Relaxed structures from a DFT study of Al(CH3)2Br adsorbed on Mo(321)

They can include metastable forms and reference structures, such as a clean host or a free molecule. Learned potentials proposed many of the starting structures, and made any amorphous part.

A slab (AlBrC2H6Mo66), relaxed in rev-vdW-DF2 with the first 30 atoms held:
76
Lattice="9.9571 0 0 -1.9914 11.1768 0 0 0 25" pbc="T T F"
Mo 0 0 6
Mo 7.966 1.863 6
Mo 5.974 3.726 6
Mo 3.983 5.588 6
Mo 1.991 7.451 6
Mo 0 9.314 6
Mo 2.987 0.532 6.841
Mo 0.996 2.395 6.841
Mo 8.961 4.258 6.841
Mo 6.97 6.121 6.841
Mo 4.978 7.983 6.841
Mo 2.987 9.846 6.841
Mo 5.974 1.065 7.683
Mo 3.983 2.927 7.683
Mo 1.991 4.79 7.683
Mo 0 6.653 7.683
Mo 7.966 8.516 7.683
Mo 5.974 10.379 7.683
Mo 8.961 1.597 8.525
Mo 6.97 3.46 8.525
Mo 4.978 5.322 8.525
Mo 2.987 7.185 8.525
Mo 0.996 9.048 8.525
Mo -0.996 10.911 8.525
Mo 3.983 0.266 9.366
Mo 1.991 2.129 9.366
Mo 0 3.992 9.366
Mo 7.966 5.854 9.366
Mo 5.974 7.717 9.366
Mo 3.983 9.58 9.366
Mo 6.99 0.789 10.216
Mo 5.003 2.656 10.218
Mo 3.008 4.52 10.22
Mo 1.016 6.378 10.198
Mo -0.972 8.25 10.214
Mo 6.989 10.106 10.213
Mo 0.043 1.309 11.068
Mo 8.008 3.171 11.063
Mo 6.01 5.037 11.069
Mo 4.025 6.903 11.084
Mo 2.038 8.749 11.069
Mo 0.044 10.623 11.067
Mo 3.03 1.846 11.901
Mo 1.028 3.709 11.913
Mo -0.976 5.583 11.859
Mo 7.012 7.434 11.907
Mo 5.015 9.278 11.924
Mo 3.027 11.146 11.91
Mo 1.989 6.098 12.749
Mo 0.012 7.959 12.747
Mo 7.992 0.523 12.765
Mo 6.002 2.38 12.775
Mo 4.007 4.23 12.769
Mo 7.983 9.834 12.767
Mo 0.968 1.1 13.489
Mo 8.946 2.958 13.468
Mo 7.003 4.789 13.452
Mo 0.949 10.427 13.462
Mo 4.996 6.66 13.562
Mo 2.94 8.538 13.579
Mo 3.962 1.581 14.236
Mo 8.003 7.165 14.218
Mo 5.989 9.062 14.229
Mo 3.98 10.922 14.221
Mo 2.013 3.394 14.27
Mo 0.012 5.346 14.285
Al 2.862 6.381 15.28
H 5.613 5.811 15.577
H 2.181 9.11 15.587
C 4.619 5.816 16.101
C 2.252 8.119 16.124
H 4.499 4.768 16.417
H 1.217 7.966 16.47
Br 1.253 4.603 16.565
H 4.775 6.463 16.981
H 2.916 8.322 16.98

A slab (AlBrC2H6Mo66), relaxed in rev-vdW-DF2 with the first 30 atoms held:
76
Lattice="9.9571 0 0 -1.9914 11.1768 0 0 0 25" pbc="T T F"
Mo 0 0 6
Mo 7.966 1.863 6
Mo 5.974 3.726 6
Mo 3.983 5.588 6
Mo 1.991 7.451 6
Mo 0 9.314 6
Mo 2.987 0.532 6.841
Mo 0.996 2.395 6.841
Mo 8.961 4.258 6.841
Mo 6.97 6.121 6.841
Mo 4.978 7.983 6.841
Mo 2.987 9.846 6.841
Mo 5.974 1.065 7.683
Mo 3.983 2.927 7.683
Mo 1.991 4.79 7.683
Mo 0 6.653 7.683
Mo 7.966 8.516 7.683
Mo 5.974 10.379 7.683
Mo 8.961 1.597 8.525
Mo 6.97 3.46 8.525
Mo 4.978 5.322 8.525
Mo 2.987 7.185 8.525
Mo 0.996 9.048 8.525
Mo -0.996 10.911 8.525
Mo 3.983 0.266 9.366
Mo 1.991 2.129 9.366
Mo 0 3.992 9.366
Mo 7.966 5.854 9.366
Mo 5.974 7.717 9.366
Mo 3.983 9.58 9.366
Mo 6.993 0.788 10.218
Mo 5.003 2.645 10.203
Mo 3.007 4.519 10.209
Mo 1.016 6.377 10.213
Mo -0.985 8.25 10.213
Mo 6.987 10.107 10.215
Mo 0.043 1.308 11.084
Mo 8.017 3.164 11.068
Mo 6.022 5.031 11.074
Mo 4.026 6.898 11.065
Mo 2.03 8.753 11.058
Mo 0.04 10.628 11.077
Mo 3.024 1.856 11.902
Mo 1.034 3.694 11.912
Mo -0.959 5.564 11.904
Mo 7.006 7.43 11.916
Mo 5.013 9.287 11.904
Mo 3.012 11.141 11.897
Mo 7.964 0.51 12.761
Mo 5.972 2.387 12.757
Mo 4.005 4.257 12.753
Mo 2.01 6.108 12.766
Mo 0.036 7.96 12.753
Mo 8.007 9.83 12.765
Mo 8.967 2.928 13.545
Mo 6.942 4.817 13.487
Mo 4.938 6.68 13.494
Mo 2.983 8.511 13.494
Mo 1.027 10.385 13.455
Mo 0.972 1.082 13.551
Mo 3.962 1.636 14.21
Mo 2.013 3.453 14.225
Mo 0.018 5.343 14.223
Mo 7.944 7.127 14.216
Mo 5.945 9.049 14.276
Mo 4.022 10.826 14.305
Al 7.016 1.932 15.146
Br 8.081 10.421 15.461
H 9.303 3.314 15.871
C 8.391 2.832 16.304
C 6.249 0.491 16.518
H 3.476 10.868 16.5
H 7.882 3.634 16.863
H 8.78 2.071 17
H 7.113 0.09 17.071
H 5.783 1.278 17.141

A slab (AlBrC2H6Mo66), relaxed in rev-vdW-DF2 with the first 30 atoms held:
76
Lattice="9.9571 0 0 -1.9914 11.1768 0 0 0 25" pbc="T T F"
Mo 0 0 6
Mo 7.966 1.863 6
Mo 5.974 3.726 6
Mo 3.983 5.588 6
Mo 1.991 7.451 6
Mo 0 9.314 6
Mo 2.987 0.532 6.841
Mo 0.996 2.395 6.841
Mo 8.961 4.258 6.841
Mo 6.97 6.121 6.841
Mo 4.978 7.983 6.841
Mo 2.987 9.846 6.841
Mo 5.974 1.065 7.683
Mo 3.983 2.927 7.683
Mo 1.991 4.79 7.683
Mo 0 6.653 7.683
Mo 7.966 8.516 7.683
Mo 5.974 10.379 7.683
Mo 8.961 1.597 8.525
Mo 6.97 3.46 8.525
Mo 4.978 5.322 8.525
Mo 2.987 7.185 8.525
Mo 0.996 9.048 8.525
Mo -0.996 10.911 8.525
Mo 3.983 0.266 9.366
Mo 1.991 2.129 9.366
Mo 0 3.992 9.366
Mo 7.966 5.854 9.366
Mo 5.974 7.717 9.366
Mo 3.983 9.58 9.366
Mo 6.98 0.802 10.213
Mo 4.993 2.674 10.224
Mo 3.011 4.521 10.219
Mo 1.018 6.385 10.202
Mo -0.98 8.242 10.229
Mo 6.979 10.107 10.219
Mo 0.032 1.302 11.063
Mo 8.002 3.169 11.064
Mo 6.018 5.036 11.075
Mo 4.036 6.902 11.075
Mo 2.03 8.765 11.063
Mo 0.03 10.621 11.06
Mo 4.974 0.004 11.846
Mo 3.02 1.847 11.897
Mo 1.032 3.703 11.899
Mo -0.96 5.573 11.891
Mo 7.006 7.463 11.913
Mo 4.984 9.329 11.898
Mo 1.989 6.127 12.741
Mo 7.951 0.502 12.77
Mo 5.979 2.364 12.774
Mo 4.01 4.25 12.833
Mo 0.003 7.971 12.765
Mo 7.943 9.829 12.792
Mo 0.93 1.05 13.467
Mo 8.933 2.948 13.473
Mo 6.975 4.809 13.482
Mo 5.004 6.714 13.476
Mo 3.004 8.554 13.49
Mo 0.978 10.416 13.459
Mo 3.94 1.56 14.23
Mo 1.955 3.393 14.223
Mo 0.041 5.305 14.248
Mo 8.008 7.095 14.267
Mo 3.992 10.887 14.288
Mo 5.932 9.117 14.398
Al 2.981 5.824 15.172
C 5.128 10.447 16.187
H 6.593 0.267 16.289
Br 7.172 7.952 16.501
H 6.162 10.694 16.479
H 4.678 9.786 16.942
C 3.314 6.162 17.095
H 4.386 6.327 17.277
H 2.766 7.064 17.412
H 2.978 5.319 17.717
